Relaxed point defects in Zn4AgLiAl2O8 (Pm)

Each is one defect in a periodic cell, named by the atoms that it adds and removes. Nearby atoms may have rearranged, and its site needn't be the most stable one. Unless it was free, the lattice is the bulk crystal's, which may come from another functional.

Ag in place of one O atom (Ag5Al8Li4O31Zn16, charge +2, atomic moments summing to 0.7 μB), loosely relaxed in r2SCAN:
64
Lattice="-5.437 -6.5586 5.1707 5.437 -6.5586 -5.1707 5.4513 -6.5586 5.2427" pbc="T T T"
O 4.45 -6.576 -3.42
Zn 3.627 -8.187 -2.652
Zn 3.645 -4.953 -2.639
O 6.918 -9.831 -0.885
O 1.145 -3.291 -0.841
O 1.207 -9.8 -0.74
O 3.57 -7.878 -0.697
O 3.639 -5.16 -0.678
O 9.07 -11.851 -0.617
O 0.807 -6.56 -0.554
O 3.645 -11.735 -0.52
Ag 4.788 -9.626 -0.151
Zn 1.652 -11.566 -0.126
Zn 7.241 -11.555 0.039
Al 4.461 -6.551 0.003
Zn 1.813 -4.931 -0.016
Zn 1.808 -8.153 0.08
Zn 3.791 -11.263 1.601
O 4.515 -13.115 1.725
O 4.465 -6.549 1.779
O 1.79 -11.327 1.898
O -0.932 -6.549 1.892
O 1.793 -4.772 1.947
O 1.777 -14.874 1.955
O 7.189 -14.925 2.025
O 7.202 -11.319 2.004
O 1.799 -8.353 2.032
O 4.742 -9.75 2.226
O -0.708 -9.862 2.281
O -0.697 -3.278 2.281
Li 0.799 -13.186 2.471
Zn 3.642 -14.677 2.577
Li 6.337 -13.097 2.616
Al 1.028 -9.85 2.59
Al 6.463 -9.835 2.644
Zn -1.769 -8.227 2.566
Li 0.979 -6.557 2.612
Zn 3.645 -4.953 2.624
Zn -1.773 -4.904 2.634
Al 1.07 -3.275 2.557
Zn 3.668 -8.141 2.668
Al 6.418 -16.33 2.773
Ag 2.948 -12.061 3.792
O 1.31 -9.9 4.349
O -1.828 -7.96 4.503
O 3.591 -14.201 4.56
O 3.691 -8.087 4.638
O -4.71 -6.623 4.566
O 0.799 -6.598 4.589
O 0.732 -13.088 4.653
Zn -3.672 -8.192 5.15
Al -0.875 -6.641 5.112
Ag 4.352 -16.333 5.24
Ag 4.384 -10.278 5.189
Zn 1.814 -8.183 5.221
Al 4.514 -6.648 5.225
Zn 1.769 -14.7 5.258
Ag -0.901 -9.847 5.342
Al 4.682 -13.094 5.401
Zn 1.312 -11.409 5.549
O 1.805 -14.909 7.203
O 1.729 -11.315 7.395
O -0.76 -9.794 7.62
Li 0.87 -13.19 7.832

Ag in place of one Zn atom (Ag5Al8Li4O32Zn15, charge -1), relaxed in r2SCAN:
64
Lattice="-5.437 -6.5586 5.1707 5.437 -6.5586 -5.1707 5.4513 -6.5586 5.2427" pbc="T T T"
O 4.406 -6.597 -3.438
Zn 3.635 -8.216 -2.593
Zn 3.63 -4.955 -2.648
O 1.295 -9.846 -0.88
O 1.378 -3.28 -0.909
O 6.718 -9.819 -0.836
O 3.576 -11.85 -0.747
O 3.59 -5.254 -0.705
O 9.053 -11.723 -0.603
O 3.639 -7.973 -0.636
O 0.751 -6.565 -0.603
Zn 1.754 -11.554 -0.039
Zn 7.185 -11.519 0.006
Zn 1.778 -8.167 -0.022
Al 4.499 -6.58 -0.013
Zn 1.769 -4.966 -0.02
Ag 4.451 -10.027 0.17
O 4.638 -13.332 1.679
O -0.888 -6.604 1.784
O 4.436 -6.502 1.755
O 1.451 -11.385 1.867
O 1.732 -8.378 1.946
O 1.739 -14.911 1.959
O 7.221 -14.948 1.989
O 7.201 -11.294 1.968
O 1.758 -4.758 1.955
O -0.8 -9.827 2.339
O 4.846 -9.522 2.308
O -0.747 -3.31 2.317
Li 0.842 -13.107 2.537
Li 0.907 -6.571 2.544
Zn -1.813 -4.976 2.455
Zn 3.635 -14.711 2.566
Li 6.318 -13.117 2.582
Ag 3.642 -11.488 2.593
Al 0.956 -9.863 2.576
Al 6.531 -9.764 2.601
Zn -1.773 -8.149 2.576
Zn 3.592 -8.101 2.583
Zn 3.635 -4.926 2.613
Al 0.994 -3.281 2.603
O 1.265 -9.847 4.311
O 3.615 -14.395 4.511
O -1.835 -7.962 4.514
O 3.538 -7.854 4.527
O -4.743 -6.593 4.532
O 0.759 -6.555 4.527
O 0.73 -13.115 4.589
O 3.65 -11.665 4.913
Al -0.91 -6.606 5.119
Zn 1.785 -14.691 5.169
Zn 1.753 -11.523 5.188
Ag 4.642 -9.689 5.207
Zn 1.725 -8.166 5.197
Zn -3.681 -8.143 5.16
Al 4.484 -6.549 5.205
Ag 4.545 -16.324 5.286
Al 4.541 -13.1 5.253
Ag -0.923 -9.897 5.268
O 1.85 -14.842 7.134
O 1.72 -11.354 7.185
O -0.741 -9.842 7.557
Li 0.866 -13.126 7.743
Al 1.009 -9.854 7.806

Ag in place of one Al atom (Ag5Al7Li4O32Zn16, charge -2), loosely relaxed in r2SCAN:
64
Lattice="-5.437 -6.5586 5.1707 5.437 -6.5586 -5.1707 5.4513 -6.5586 5.2427" pbc="T T T"
O 4.429 -6.574 -3.447
Zn 3.629 -8.183 -2.627
Zn 3.56 -5 -2.597
Al 6.431 -9.838 -2.548
O 1.394 -9.841 -0.965
O 6.676 -9.838 -0.813
O 1.305 -3.284 -0.848
O 3.663 -11.738 -0.69
O 3.666 -7.946 -0.689
O 9.054 -11.71 -0.62
O 3.535 -5.29 -0.649
Zn 1.782 -11.545 -0.038
Zn 7.219 -11.506 0.037
Zn 1.782 -8.139 -0.04
Al 4.513 -6.578 0.009
Zn 1.719 -5 0.019
Ag 4.472 -9.843 0.187
O -1.008 -6.549 1.723
O 4.548 -13.175 1.773
O 1.921 -11.893 1.839
O 1.933 -7.759 1.831
O 4.557 -6.501 1.775
O 1.758 -14.943 1.976
O 7.216 -14.871 2.007
O 7.098 -11.356 2.001
O 1.759 -4.732 1.976
O -1.155 -9.843 2.287
Ag 1.259 -9.819 2.333
O -0.74 -3.281 2.303
O 4.683 -9.839 2.452
Zn -1.807 -4.939 2.543
Zn 3.655 -14.741 2.584
Li 0.853 -13.208 2.571
Li 6.319 -13.131 2.582
Zn 3.641 -11.555 2.589
Zn -1.875 -8.126 2.571
Zn 3.647 -8.123 2.587
Li 0.853 -6.465 2.573
Zn 3.655 -4.94 2.584
Al 6.444 -9.841 2.663
O 3.611 -11.803 4.545
O 3.612 -7.878 4.545
O -1.901 -7.837 4.521
O -4.739 -6.57 4.507
O 3.616 -14.53 4.551
O 0.739 -13.159 4.589
O 6.148 -13.112 4.576
O 0.739 -6.521 4.592
O 1.205 -9.84 4.66
Ag -0.997 -9.843 5.108
Zn 1.781 -14.73 5.209
Al 4.5 -13.159 5.193
Zn 1.757 -11.558 5.166
Ag 4.498 -9.84 5.25
Zn -3.717 -8.126 5.187
Zn 1.759 -8.122 5.167
Al -0.925 -6.546 5.178
Al 4.501 -6.522 5.194
Ag 4.839 -16.399 5.396
O 1.662 -14.884 7.172
O 1.781 -11.367 7.177
O -0.72 -9.84 7.521
Al 1.036 -9.84 7.719
Li 0.886 -13.104 7.754

Ag in place of one Al atom (Ag5Al7Li4O32Zn16, charge -1, atomic moments summing to 0.9 μB), loosely relaxed in r2SCAN:
64
Lattice="-5.437 -6.5586 5.1707 5.437 -6.5586 -5.1707 5.4513 -6.5586 5.2427" pbc="T T T"
O 4.426 -6.564 -3.436
Al 6.432 -9.839 -2.554
Zn 3.632 -8.184 -2.636
Zn 3.505 -5.019 -2.598
O 1.369 -9.839 -0.936
O 1.286 -3.28 -0.861
O 6.679 -9.839 -0.819
O 3.653 -11.758 -0.692
O 3.653 -7.922 -0.692
O 9.089 -11.666 -0.593
O 0.716 -6.549 -0.649
O 3.569 -5.242 -0.648
Al 9.951 -13.064 0.034
Zn 1.806 -11.585 -0.033
Zn 7.232 -11.499 0.038
Zn 1.806 -8.092 -0.033
Al 4.517 -6.561 0.005
Zn 1.737 -4.973 0.012
Ag 4.485 -9.841 0.155
O -1.012 -6.555 1.734
O 4.514 -13.183 1.773
O 4.513 -6.497 1.773
O 1.874 -11.817 1.889
O 1.873 -7.864 1.889
O 1.758 -14.937 1.975
O 7.21 -14.894 1.986
O 7.057 -11.364 2.001
O 1.758 -4.741 1.975
O -1.266 -9.839 2.191
O -0.744 -3.281 2.304
Ag 1.134 -9.841 2.357
O 4.641 -9.84 2.434
Zn -1.805 -4.936 2.534
Zn 3.646 -14.754 2.606
Li 0.846 -13.218 2.58
Li 6.299 -13.131 2.577
Zn 3.654 -11.573 2.597
Zn -1.931 -8.1 2.574
Zn 3.653 -8.106 2.598
Li 0.846 -6.461 2.579
Zn 3.646 -4.924 2.607
Al 6.407 -9.839 2.652
O 3.624 -11.826 4.546
O 1.372 -9.84 4.494
O -1.867 -7.88 4.524
O 3.624 -7.854 4.546
O -4.721 -6.571 4.522
O 3.652 -14.572 4.577
O 0.748 -13.154 4.601
O 0.747 -6.525 4.6
Ag -0.853 -9.84 5.079
Zn 1.796 -14.739 5.21
Al 4.515 -13.174 5.204
Zn 1.783 -11.576 5.173
Ag 4.485 -9.84 5.246
Zn -3.7 -8.146 5.183
Zn 1.783 -8.103 5.171
Al -0.919 -6.56 5.176
Ag 4.951 -16.397 5.456
O 1.62 -14.872 7.172
O 1.773 -11.343 7.158
O -0.718 -9.84 7.483
Li 0.862 -13.106 7.748
Al 1.025 -9.839 7.743

Zn in place of one O atom (Ag4Al8Li4O31Zn17, charge +2), loosely relaxed in r2SCAN:
64
Lattice="-5.437 -6.5586 5.1707 5.437 -6.5586 -5.1707 5.4513 -6.5586 5.2427" pbc="T T T"
O 4.419 -6.675 -3.502
Zn 3.699 -5.006 -2.705
Zn 3.609 -8.178 -2.47
Al 6.455 -9.845 -2.436
O 1.145 -3.282 -0.982
O 1.255 -9.837 -0.918
O 9.054 -11.866 -0.685
O 6.68 -9.838 -0.7
O 0.757 -6.505 -0.655
O 3.599 -5.232 -0.749
O 3.681 -11.672 -0.508
O 3.679 -8.007 -0.503
Zn 1.73 -11.537 -0.118
Zn 1.726 -8.134 -0.112
Al 4.543 -6.535 -0.051
Zn 7.227 -11.58 -0.028
Zn 1.808 -4.95 -0.025
Ag 4.502 -9.848 0.841
O 4.525 -13.267 1.717
O -1.009 -6.448 1.667
O 4.528 -6.421 1.722
O 1.615 -11.383 1.877
O 7.258 -11.37 1.942
O 1.628 -8.301 1.878
O 1.757 -14.95 1.971
O 7.255 -14.916 1.962
O 1.755 -4.733 1.968
O -0.775 -9.838 2.285
Zn 3.374 -11.925 2.364
Zn 3.416 -7.807 2.358
Li 0.785 -13.19 2.499
Al 0.973 -9.838 2.521
Al 6.647 -9.834 2.496
Zn -1.736 -8.111 2.46
Li 0.806 -6.496 2.494
Zn 3.657 -14.825 2.574
Li 6.358 -13.122 2.553
Zn 3.651 -4.869 2.57
O -0.754 -3.284 2.561
Zn -1.813 -4.946 2.687
Zn 4.127 -9.874 3.402
O 1.439 -9.842 4.22
O 3.695 -11.601 4.377
O 3.697 -8.076 4.381
O -1.833 -7.89 4.417
O 3.619 -14.361 4.485
O 0.771 -13.069 4.533
O -4.68 -6.612 4.523
O 0.774 -6.607 4.534
Zn 1.79 -14.653 5.14
Al 4.536 -13.013 5.133
Ag -0.837 -9.841 5.126
Zn -3.616 -8.163 5.145
Al 4.531 -6.654 5.133
Al -0.891 -6.585 5.113
Ag 4.455 -16.396 5.202
Zn 1.8 -11.505 5.178
Zn 1.797 -8.173 5.171
Ag 4.905 -9.723 5.732
O 1.822 -14.859 7.111
O 1.822 -11.325 7.137
O -0.691 -9.845 7.423
Li 0.922 -13.114 7.726
Al 1.047 -9.841 7.75

Zn in place of one O atom (Ag4Al8Li4O31Zn17, charge +4), loosely relaxed in r2SCAN:
64
Lattice="-5.437 -6.5586 5.1707 5.437 -6.5586 -5.1707 5.4513 -6.5586 5.2427" pbc="T T T"
O 4.444 -6.64 -3.456
Zn 3.612 -5.009 -2.701
Zn 3.624 -8.18 -2.586
Al 6.519 -9.879 -2.452
O 1.259 -3.344 -0.887
O 1.176 -9.867 -0.828
O 6.806 -9.847 -0.737
O 3.633 -5.215 -0.745
O 9.103 -11.792 -0.599
O 3.616 -7.967 -0.63
O 0.791 -6.579 -0.566
O 3.561 -11.834 -0.549
Zn 1.615 -11.604 -0.114
Al 4.485 -6.575 -0.062
Zn 7.251 -11.59 0.037
Ag 4.588 -9.874 0.004
Zn 1.81 -8.239 -0.018
Zn 1.876 -5.028 0.036
Ag -0.292 -3.363 0.46
O 4.547 -13.2 1.709
O 4.518 -6.473 1.715
O -1.004 -6.59 1.831
Zn 3.62 -11.566 1.875
O 1.724 -11.377 1.887
O 1.741 -14.965 1.963
O 7.217 -14.938 2.01
O 7.158 -11.379 1.989
O 1.74 -8.385 1.962
O 1.787 -4.798 2.005
O -0.757 -9.884 2.293
Zn 3.56 -7.92 2.446
Li 0.865 -13.169 2.52
Al 0.978 -9.897 2.52
O 4.591 -9.923 2.484
O -0.746 -3.348 2.476
Zn 3.609 -14.694 2.572
Li 6.332 -13.124 2.616
Al 6.42 -9.904 2.615
Zn -1.876 -8.27 2.573
Li 0.9 -6.546 2.593
Zn 3.673 -4.91 2.639
Al 6.426 -16.379 2.673
Zn -1.851 -5.002 2.657
Zn 3.436 -9.911 4.02
O 1.547 -9.968 4.273
O 3.474 -14.104 4.459
O 0.719 -13.126 4.546
O -1.792 -8.026 4.497
O 3.587 -8.006 4.489
O -4.722 -6.68 4.528
O 0.769 -6.592 4.536
Al -0.89 -6.664 5.097
Ag 4.391 -16.247 5.233
Zn 1.739 -14.674 5.233
Zn -3.607 -8.161 5.167
Al 4.51 -6.639 5.192
Ag -0.907 -9.934 5.287
Zn 1.719 -8.093 5.276
Al 4.719 -13.428 5.4
Zn 1.344 -11.564 5.394
O 1.702 -14.956 7.177
O 1.756 -11.324 7.222
O -0.75 -9.788 7.528
Li 0.876 -13.203 7.798

Zn in place of one O atom (Ag4Al8Li4O31Zn17, charge -2, atomic moments summing to 1.3 μB), loosely relaxed in r2SCAN:
64
Lattice="-5.437 -6.5586 5.1707 5.437 -6.5586 -5.1707 5.4513 -6.5586 5.2427" pbc="T T T"
O 4.472 -6.63 -3.459
Zn 3.6 -8.188 -2.588
Zn 3.758 -5.012 -2.596
O 1.919 -3.264 -1.037
O 1.26 -9.834 -0.872
O 6.756 -9.832 -0.864
O 9.097 -11.752 -0.667
O 3.58 -5.319 -0.687
O 3.614 -11.655 -0.617
O 3.602 -8.01 -0.632
O 0.712 -6.548 -0.64
Zn 1.709 -4.919 -0.066
Al 4.498 -13.039 0.005
Zn 1.74 -11.528 -0.035
Zn 7.242 -11.526 -0.047
Zn 1.735 -8.139 -0.037
Al 4.487 -6.628 -0.014
Ag 4.625 -9.819 0.554
O -0.958 -6.489 1.729
O 4.464 -6.438 1.741
O 4.461 -13.233 1.76
O 1.527 -11.407 1.94
O 7.404 -11.394 1.898
O 1.53 -8.26 1.941
O 1.748 -14.902 1.958
O 7.168 -14.898 2.019
O 1.745 -4.761 1.95
O -0.759 -9.834 2.381
O -0.769 -3.276 2.392
Li 0.802 -13.181 2.539
Zn 3.397 -11.767 2.543
Al 6.848 -9.829 2.531
Zn 3.425 -7.935 2.499
Li 0.814 -6.495 2.547
Zn 3.632 -14.792 2.592
Li 6.301 -13.049 2.582
Al 0.994 -9.832 2.614
Zn -1.684 -8.103 2.587
Zn -1.83 -4.93 2.591
Zn 3.626 -4.884 2.566
Al 0.987 -3.275 2.588
Zn 4.57 -9.855 3.013
O 1.212 -9.836 4.36
O 3.681 -14.522 4.534
O -1.84 -7.79 4.497
O 3.467 -7.838 4.535
O -4.718 -6.565 4.527
O 0.704 -13.151 4.557
O 3.428 -11.892 4.557
O 0.715 -6.519 4.574
Zn 1.805 -14.691 5.119
Zn -3.706 -8.177 5.118
Al 4.495 -13.107 5.196
Zn 1.676 -11.522 5.23
Ag -1.039 -9.842 5.199
Zn 1.699 -8.147 5.216
Al 4.497 -6.588 5.176
Ag 4.538 -16.43 5.35
Ag 4.728 -9.861 5.397
O 1.965 -14.823 7.067
O 1.731 -11.336 7.201
O -0.725 -9.837 7.495
Li 0.871 -13.172 7.746
Al 1.002 -9.835 7.813

Zn in place of one O atom (Ag4Al8Li4O31Zn17, charge -4), loosely relaxed in r2SCAN:
64
Lattice="-5.437 -6.5586 5.1707 5.437 -6.5586 -5.1707 5.4513 -6.5586 5.2427" pbc="T T T"
O 4.372 -6.533 -3.444
Zn 3.619 -8.276 -2.629
Zn 3.48 -4.999 -2.513
O 4.69 -9.953 -2.428
O 1.765 -3.233 -1.161
O 3.511 -11.926 -0.91
O 1.287 -9.916 -0.87
O 6.949 -9.758 -0.898
O 3.714 -8.008 -0.664
O 0.847 -6.973 -0.695
O 9.132 -11.564 -0.622
O 3.344 -5.356 -0.616
Zn 1.799 -11.594 -0.072
Zn 7.223 -11.502 -0.074
Ag 4.626 -10.077 -0.061
Zn 1.235 -4.873 -0.077
Al 9.888 -12.991 0.018
Al 4.434 -6.565 -0.002
Zn 1.942 -8.336 0.055
O 4.419 -13.058 1.691
O 4.419 -6.577 1.771
O 1.693 -11.383 1.899
O 7.144 -11.363 1.889
O -0.791 -6.926 1.879
O 1.732 -14.864 1.957
O 7.154 -14.946 1.997
O 1.791 -8.49 2.006
O 1.763 -4.786 1.979
O 4.762 -9.771 2.111
Zn -1.821 -5.034 2.187
O -0.796 -9.996 2.309
Li 0.804 -13.089 2.536
Al 6.479 -9.824 2.509
Zn 3.611 -14.614 2.586
Li 6.263 -13.156 2.6
Al 0.947 -9.93 2.618
Zn 3.678 -8.247 2.633
Li 0.974 -6.646 2.616
Zn 3.636 -4.922 2.564
Al 1.011 -3.289 2.583
Zn 3.612 -11.468 2.674
Zn -1.859 -8.339 2.663
O 1.019 -9.835 4.368
O 3.362 -7.561 4.4
O 3.574 -14.31 4.517
O 0.653 -13.034 4.552
O -1.736 -7.996 4.6
O -4.76 -6.584 4.553
O 0.747 -6.539 4.593
Zn 4.174 -11.123 4.916
Zn 1.742 -14.583 5.133
Zn -3.607 -8.173 5.11
Al -0.934 -6.536 5.092
Zn 1.88 -11.486 5.198
Zn 1.738 -8.233 5.191
Ag 4.574 -16.192 5.298
Ag -1.107 -10.082 5.321
Al 4.759 -13.312 5.36
Ag 4.924 -9.007 5.565
O 1.757 -14.853 7.074
O 1.508 -11.398 7.227
O -0.801 -9.735 7.593
Li 0.82 -13.134 7.739
Al 0.947 -9.855 7.831

Zn in place of one O atom (Ag4Al8Li4O31Zn17, charge +3, atomic moments summing to 0.7 μB), relaxed in r2SCAN:
64
Lattice="-5.437 -6.5586 5.1707 5.437 -6.5586 -5.1707 5.4513 -6.5586 5.2427" pbc="T T T"
O 4.433 -6.631 -3.463
Zn 3.622 -4.992 -2.714
Zn 3.64 -8.201 -2.61
Al 6.524 -9.827 -2.493
O 1.191 -9.861 -0.835
O 6.88 -9.837 -0.78
O 3.7 -5.185 -0.755
O 1.182 -3.348 -0.82
O 9.062 -11.841 -0.615
O 3.621 -7.93 -0.647
O 0.807 -6.576 -0.569
O 3.563 -11.796 -0.514
Zn 1.603 -11.602 -0.111
Al 4.522 -6.558 -0.059
Ag 4.668 -9.818 -0.008
Zn 1.804 -8.222 -0.028
Zn 1.946 -5.013 -0.015
Zn 7.225 -11.573 0.054
Ag -0.481 -4.084 0.485
O 4.538 -13.18 1.727
O 4.499 -6.475 1.717
O -0.998 -6.59 1.84
Zn 3.621 -11.527 1.897
O 1.714 -11.359 1.884
O 1.739 -8.364 1.947
O 1.753 -14.907 1.97
O 7.212 -14.94 2.001
O 7.147 -11.354 2.016
O 1.771 -4.762 1.96
O -0.764 -9.867 2.278
O 4.581 -9.861 2.43
Li 0.87 -13.153 2.523
Al 0.971 -9.87 2.503
Zn 3.579 -7.964 2.451
O -0.705 -3.314 2.51
Zn 3.615 -14.689 2.589
Li 6.335 -13.126 2.617
Zn -1.866 -8.255 2.569
Li 0.905 -6.558 2.583
Zn 3.656 -4.914 2.632
Al 6.421 -16.381 2.67
Al 6.395 -9.886 2.671
Zn -1.853 -4.979 2.697
Zn 3.45 -9.965 4.08
O 1.485 -9.917 4.248
O 3.523 -14.161 4.495
O -1.843 -7.997 4.502
O 3.586 -8.043 4.49
O -4.736 -6.671 4.523
O 0.744 -6.58 4.548
O 0.768 -13.121 4.578
Al -0.919 -6.653 5.114
Ag 4.357 -16.292 5.203
Zn -3.682 -8.207 5.174
Al 4.494 -6.672 5.184
Zn 1.772 -14.689 5.26
Ag -0.837 -9.868 5.27
Zn 1.719 -8.096 5.253
Al 4.667 -13.224 5.351
Zn 1.521 -11.556 5.352
O 1.697 -14.952 7.208
O 1.748 -11.335 7.237
O -0.758 -9.796 7.53
Li 0.865 -13.186 7.796

Zn in place of one O atom (Ag4Al8Li4O31Zn17, charge -1, atomic moments summing to 0.6 μB), loosely relaxed in r2SCAN:
64
Lattice="-5.437 -6.5586 5.1707 5.437 -6.5586 -5.1707 5.4513 -6.5586 5.2427" pbc="T T T"
O 4.513 -6.61 -3.402
O 4.67 -9.823 -2.554
Zn 3.772 -5.004 -2.573
Al 6.433 -9.846 -2.516
Zn 3.612 -8.139 -2.463
O 1.282 -3.338 -1.147
O 1.292 -9.833 -0.893
O 6.783 -9.841 -0.799
O 0.755 -6.536 -0.668
O 3.597 -11.696 -0.553
O 9.151 -11.653 -0.603
O 3.581 -5.253 -0.639
O 3.675 -8.009 -0.5
Zn 7.247 -11.603 -0.1
Zn 1.691 -11.54 -0.081
Zn 1.759 -8.139 -0.032
Al 4.514 -6.568 0.045
Zn 1.732 -4.912 -0.031
Al 9.942 -13.072 0.062
Ag 4.597 -9.941 0.772
O -1.006 -6.459 1.643
O 4.505 -13.308 1.681
O 4.482 -6.507 1.809
O 1.735 -14.936 1.936
O 7.431 -11.493 1.872
O 1.621 -11.359 1.921
O 1.597 -8.278 1.937
O 7.205 -14.896 2.03
O 1.751 -4.757 1.969
Zn 3.436 -11.856 2.311
Al 6.765 -9.941 2.322
O -0.754 -9.836 2.357
Zn 3.63 -14.853 2.539
Zn -1.723 -8.111 2.457
Li 0.821 -6.513 2.488
Li 0.836 -13.17 2.555
Li 6.355 -13.123 2.551
Al 0.997 -9.817 2.598
Zn 3.484 -8.035 2.586
Zn -1.808 -4.924 2.644
Zn 3.645 -4.923 2.611
Zn 4.559 -10.015 3.35
O 3.644 -11.702 4.308
O 1.266 -9.838 4.334
O 3.614 -14.366 4.446
O -1.936 -7.862 4.394
O -4.731 -6.588 4.534
O 0.684 -6.567 4.492
O 0.734 -13.065 4.584
O 3.437 -7.713 4.572
Zn 1.782 -14.657 5.082
Al 4.532 -13.026 5.107
Zn -3.766 -8.249 5.085
Al -0.966 -6.583 5.089
Zn 1.83 -11.496 5.175
Ag -0.976 -9.785 5.184
Zn 1.686 -8.147 5.229
Ag 4.542 -16.244 5.292
Ag 4.483 -9.589 5.712
O 1.876 -14.891 7.037
O 1.789 -11.338 7.154
O -0.694 -9.878 7.479
Li 0.886 -13.161 7.751
Al 1.038 -9.849 7.79

Zn in place of one O atom (Ag4Al8Li4O31Zn17, charge -3, atomic moments summing to 0.6 μB), loosely relaxed in r2SCAN:
64
Lattice="-5.437 -6.5586 5.1707 5.437 -6.5586 -5.1707 5.4513 -6.5586 5.2427" pbc="T T T"
O 4.38 -6.561 -3.432
Zn 3.591 -8.234 -2.59
O 4.676 -9.888 -2.483
Zn 3.495 -4.999 -2.516
O 1.765 -3.21 -1.166
O 3.535 -11.902 -0.901
O 1.256 -9.868 -0.856
O 6.928 -9.792 -0.899
O 9.115 -11.638 -0.632
O 3.634 -7.992 -0.632
O 0.784 -6.797 -0.625
O 3.358 -5.331 -0.61
Zn 1.797 -11.567 -0.095
Zn 7.226 -11.516 -0.055
Ag 4.606 -10.042 -0.069
Zn 1.322 -4.834 -0.056
Al 9.912 -13.025 0.034
Al 4.408 -6.571 0.014
Zn 1.843 -8.257 0.062
O 4.451 -13.081 1.666
O 4.417 -6.569 1.787
O 1.729 -14.876 1.942
O 1.709 -11.378 1.878
O 7.151 -11.362 1.901
O -0.827 -6.876 1.879
O 7.153 -14.935 2.008
O 1.772 -8.461 2.019
O 1.747 -4.799 1.977
O 4.772 -9.738 2.102
Zn -1.822 -5.01 2.209
O -0.773 -9.993 2.336
Li 0.812 -13.094 2.532
Al 6.486 -9.811 2.499
Zn 3.616 -14.625 2.557
Li 6.253 -13.124 2.602
Zn 3.636 -11.475 2.572
Al 0.974 -9.934 2.624
Zn -1.856 -8.34 2.648
Zn 3.663 -8.231 2.624
Li 0.957 -6.639 2.592
Zn 3.624 -4.919 2.564
Al 1.01 -3.295 2.582
Al 6.377 -16.404 2.667
O 1.114 -9.88 4.377
O 3.571 -14.375 4.497
O 0.622 -13.077 4.548
O 3.474 -7.717 4.49
O -1.702 -7.995 4.577
O -4.738 -6.597 4.57
O 0.782 -6.559 4.571
Zn 4.077 -11.103 4.824
Zn 1.726 -14.618 5.118
Zn -3.56 -8.154 5.105
Al -0.904 -6.536 5.068
Zn 1.818 -11.586 5.241
Zn 1.737 -8.229 5.196
Ag 4.534 -16.254 5.321
Ag -1.038 -10.066 5.3
Al 4.641 -13.304 5.369
Ag 5.013 -9.096 5.57
O 1.77 -14.848 7.059
O 1.534 -11.388 7.258
O -0.806 -9.75 7.583
Li 0.826 -13.144 7.751

Zn in place of one Ag atom (Ag3Al8Li4O32Zn17, charge +1), relaxed in r2SCAN:
64
Lattice="-5.437 -6.5586 5.1707 5.437 -6.5586 -5.1707 5.4513 -6.5586 5.2427" pbc="T T T"
O 4.42 -6.569 -3.449
Al 6.396 -9.837 -2.554
Zn 3.61 -8.157 -2.612
Zn 3.599 -4.954 -2.631
O 1.33 -9.837 -0.911
O 1.19 -3.279 -0.943
O 6.456 -9.837 -0.753
O 9.032 -11.741 -0.65
O 3.536 -5.318 -0.69
O 3.722 -11.561 -0.564
O 3.723 -8.115 -0.564
O 0.729 -6.579 -0.601
Zn 4.545 -9.838 -0.069
Al 4.504 -13.072 0.002
Zn 1.75 -11.518 -0.017
Zn 7.209 -11.542 -0.001
Zn 1.751 -8.157 -0.017
Al 4.503 -6.604 0.001
Zn 1.716 -4.943 -0.022
O -1.016 -6.548 1.722
O 4.451 -13.114 1.77
O 4.45 -6.561 1.77
O 1.732 -14.93 1.972
O 7.202 -14.897 1.984
O 1.741 -11.313 1.951
O 7.178 -11.334 1.962
O 4.694 -9.838 1.988
O 1.741 -8.362 1.951
O 1.732 -4.744 1.972
O -0.778 -9.838 2.348
O -0.791 -3.279 2.355
Li 0.861 -13.11 2.537
Al 6.419 -9.837 2.546
Zn -1.838 -8.163 2.54
Li 0.861 -6.565 2.537
Zn 3.638 -14.735 2.558
Li 6.31 -13.12 2.574
Zn 3.626 -11.495 2.557
Al 0.98 -9.837 2.606
Zn 3.626 -8.18 2.558
Zn -1.827 -4.959 2.559
Zn 3.638 -4.94 2.558
O 1.251 -9.837 4.345
O 3.595 -14.493 4.521
O 3.614 -11.766 4.495
O 3.614 -7.909 4.495
O -1.901 -7.798 4.48
O 0.725 -13.117 4.579
O 0.725 -6.558 4.579
O -4.709 -6.537 4.569
Zn -3.721 -8.173 5.149
Zn 1.773 -14.691 5.17
Al 4.494 -13.128 5.182
Zn 1.763 -11.526 5.174
Ag -1.023 -9.837 5.178
Zn 1.763 -8.148 5.174
Al 4.493 -6.547 5.182
Ag 4.604 -16.396 5.29
Ag 4.481 -9.838 5.302
O 1.741 -14.899 7.133
O 1.764 -11.336 7.155
O -0.734 -9.838 7.487
Li 0.873 -13.113 7.744
Al 1.015 -9.837 7.771
